Relaxed structures from a DFT study of gaseous ZnEt(nBu); name: butyl(ethyl)zinc

They can include metastable forms and fragments. An ion may have rearranged or come apart. Learned potentials proposed many of the starting structures.

The neutral form of ZnEt(nBu) (6 C, 14 H and 1 Zn atoms, singlet), relaxed in ωB97X-D3(BJ):
21
pbc="F F F"
Zn -1.427 0.879 0.406
C -1.925 -1.469 2.097
C -2.458 -0.064 1.773
H -1.926 -2.125 1.209
H -2.526 -1.978 2.871
H -0.886 -1.44 2.467
H -2.479 0.551 2.691
H -3.511 -0.129 1.443
C 2.648 -0.766 -1.218
C 1.21 -0.258 -1.118
C 1.102 1.264 -0.999
C -0.349 1.77 -0.963
H 3.236 -0.465 -0.335
H 2.688 -1.864 -1.29
H 3.151 -0.352 -2.107
H 0.634 -0.592 -2
H 0.718 -0.729 -0.243
H 1.639 1.585 -0.087
H 1.655 1.721 -1.842
H -0.825 1.598 -1.947
H -0.37 2.863 -0.81

The cation of ZnEt(nBu) (6 C, 14 H and 1 Zn atoms, charge +1, doublet), relaxed in ωB97X-D3(BJ):
21
pbc="F F F"
Zn -1.131 0.286 -0.006
C -1.34 -1.191 2.483
C -2.165 -0.246 1.631
H -1.085 -2.125 1.96
H -1.936 -1.474 3.37
H -0.413 -0.729 2.856
H -2.396 0.718 2.109
H -3.083 -0.689 1.215
C 1.479 -0.661 -0.125
C 1.887 0.136 -1.364
C 1.012 1.369 -1.619
C -0.448 1.101 -1.831
H 0.567 -1.272 -0.295
H 2.247 -1.395 0.158
H 1.335 -0.01 0.76
H 2.928 0.474 -1.251
H 1.871 -0.521 -2.249
H 1.16 2.131 -0.833
H 1.346 1.869 -2.555
H -0.72 0.262 -2.493
H -1.117 1.969 -1.923
